Relaxed structures: P21/m ZrTe3(10-1) on R-3m Bi2Te3(0001)

2 cells of ZrTe3(10-1) on 5 of Bi2Te3(0001), with [010] along [10-10]; the film is strained by −1.0% and −4.2% in the plane and +1.0% along its normal. The learned potential PET-MAD placed the film on the substrate, for up to three pairs of terminations. DFT then relaxed up to 6 Å on each side of the interface, with the rest of the substrate held and the rest of the film rigid, and the same atoms of each slab alone.

The interface (30 Bi, 81 Te and 12 Zr atoms), relaxed in r2SCAN+rVV10:
123
Lattice="0 7.6092 0 -10.983 -3.8046 0 0 0 60.48" pbc="T T F"
Te -10.976 -3.8 7.358
Te -8.779 0.005 7.358
Te -4.386 0.005 7.358
Te -6.583 3.81 7.358
Te -2.189 3.81 7.358
Bi -8.78 -2.531 9.066
Bi -10.976 1.273 9.066
Bi -6.583 1.273 9.066
Bi -2.19 1.273 9.066
Bi -4.386 5.078 9.066
Te -10.979 -1.264 11.13
Te -6.586 -1.264 11.13
Te -8.783 2.54 11.13
Te -4.39 2.54 11.13
Te -2.193 6.345 11.13
Bi -8.786 0 13.166
Bi -4.393 0 13.166
Bi 0 0 13.166
Bi -6.59 3.805 13.166
Bi -2.197 3.805 13.166
Te -8.786 -2.536 14.885
Te -6.59 1.268 14.885
Te -2.197 1.268 14.885
Te -4.393 5.073 14.885
Te 0 5.073 14.885
Te -6.59 -1.268 17.898
Te -8.786 2.536 17.898
Te -4.393 2.536 17.898
Te 0 2.536 17.898
Te -2.197 6.341 17.898
Bi -8.786 0 19.617
Bi -4.393 0 19.617
Bi 0 0 19.617
Bi -6.59 3.805 19.617
Bi -2.197 3.805 19.617
Te -8.786 -2.536 21.655
Te -6.59 1.268 21.655
Te -2.197 1.268 21.655
Te -4.393 5.073 21.655
Te 0 5.073 21.655
Bi -6.59 -1.268 23.693
Bi -8.786 2.536 23.693
Bi -4.393 2.536 23.693
Bi 0 2.536 23.693
Bi -2.197 6.341 23.693
Te -8.786 0 25.412
Te -4.393 0 25.412
Te 0 0 25.412
Te -6.59 3.805 25.412
Te -2.197 3.805 25.412
Te -8.786 -2.536 28.425
Te -6.59 1.268 28.425
Te -2.197 1.268 28.425
Te -4.393 5.073 28.425
Te 0 5.073 28.425
Bi -6.59 -1.268 30.144
Bi -8.786 2.536 30.144
Bi -4.393 2.536 30.144
Bi 0 2.536 30.144
Bi -2.197 6.341 30.144
Te -10.978 -3.798 32.178
Te -8.781 -0.021 32.178
Te -4.402 -0.018 32.168
Te -6.588 3.8 32.199
Te -2.192 3.811 32.197
Bi -8.806 -2.567 34.242
Bi -10.959 1.236 34.225
Bi -6.592 1.281 34.227
Bi -2.197 1.262 34.2
Bi -4.391 5.06 34.231
Te -4.408 2.52 35.944
Te -0.035 2.519 35.922
Te -2.154 6.327 35.911
Te -6.595 -1.277 35.95
Te -8.756 2.51 35.979
Te -10.443 -3.271 39.084
Te -10.439 0.546 39.094
Te -6.474 0.516 39.148
Te -6.478 4.347 39.135
Te -2.51 2.434 39.383
Te -2.647 6.239 39.406
Zr -8.53 -1.37 40.126
Zr -8.513 2.436 40.103
Zr -1.553 0.533 41.395
Zr -1.552 4.338 41.396
Te -7.142 0.545 41.859
Te -3.715 2.437 41.877
Te -7.138 4.338 41.852
Te -3.692 6.24 41.95
Te -10.515 2.439 42.345
Te -10.522 -1.368 42.36
Te -1.756 0.529 44.553
Te -1.756 4.333 44.553
Te -4.994 -1.383 44.806
Te -8.584 0.547 44.845
Te -4.994 2.421 44.806
Te -8.584 4.351 44.845
Zr -10.7 -1.366 45.476
Zr -10.7 2.439 45.476
Zr -3.983 0.529 46.807
Zr -3.983 4.334 46.807
Te -6.097 -1.384 47.436
Te -6.097 2.42 47.436
Te -9.694 -3.252 47.472
Te -9.694 0.553 47.472
Te -1.944 2.438 47.73
Te -1.944 6.242 47.73
Te -4.113 0.533 49.886
Te -4.113 4.338 49.886
Te -7.448 -1.369 50.281
Te -7.448 2.435 50.281
Te -10.929 -3.268 50.373
Te -10.929 0.536 50.373
Zr -2.117 2.436 50.883
Zr -2.117 6.241 50.883
Zr -6.133 0.531 52.077
Zr -6.133 4.336 52.077
Te -1.181 0.536 52.887
Te -1.181 4.341 52.887
Te -8.13 -1.372 53.06
Te -8.13 2.433 53.06
Te -4.232 -1.374 53.167
Te -4.232 2.431 53.167

The strained slab of P21/m ZrTe3(10-1) alone (36 Te and 12 Zr atoms), relaxed in r2SCAN+rVV10:
48
Lattice="0 7.6092 0 -10.983 -3.8046 0 0 0 28" pbc="T T F"
Te -10.379 -3.273 6.907
Te -10.379 0.531 6.907
Te -6.453 0.529 7.062
Te -6.453 4.333 7.062
Te -2.445 2.435 7.247
Te -2.445 6.239 7.247
Zr -8.506 -1.374 8.016
Zr -8.506 2.43 8.016
Zr -1.486 0.531 9.258
Zr -1.486 4.336 9.258
Te -3.657 2.433 9.736
Te -3.657 6.238 9.736
Te -7.107 0.53 9.756
Te -7.106 4.334 9.756
Te -10.475 -1.368 10.239
Te -10.475 2.436 10.239
Te -1.707 0.526 12.418
Te -1.707 4.33 12.418
Te -4.946 -1.386 12.671
Te -8.536 0.544 12.71
Te -4.946 2.418 12.671
Te -8.536 4.348 12.71
Zr -10.651 -1.369 13.341
Zr -10.651 2.436 13.341
Zr -3.935 0.526 14.671
Zr -3.935 4.33 14.671
Te -9.645 -3.255 15.337
Te -6.048 -1.387 15.301
Te -9.645 0.549 15.337
Te -6.048 2.417 15.301
Te -1.895 2.434 15.594
Te -1.895 6.239 15.594
Te -4.065 0.53 17.75
Te -4.065 4.335 17.75
Te -7.4 -1.373 18.146
Te -7.4 2.432 18.146
Te -10.88 -3.272 18.238
Te -10.88 0.533 18.238
Zr -2.068 2.433 18.748
Zr -2.068 6.238 18.748
Zr -6.085 0.528 19.941
Zr -6.085 4.333 19.941
Te -1.132 0.533 20.751
Te -1.132 4.338 20.751
Te -8.081 -1.375 20.925
Te -8.081 2.43 20.925
Te -4.184 -1.377 21.032
Te -4.184 2.427 21.032
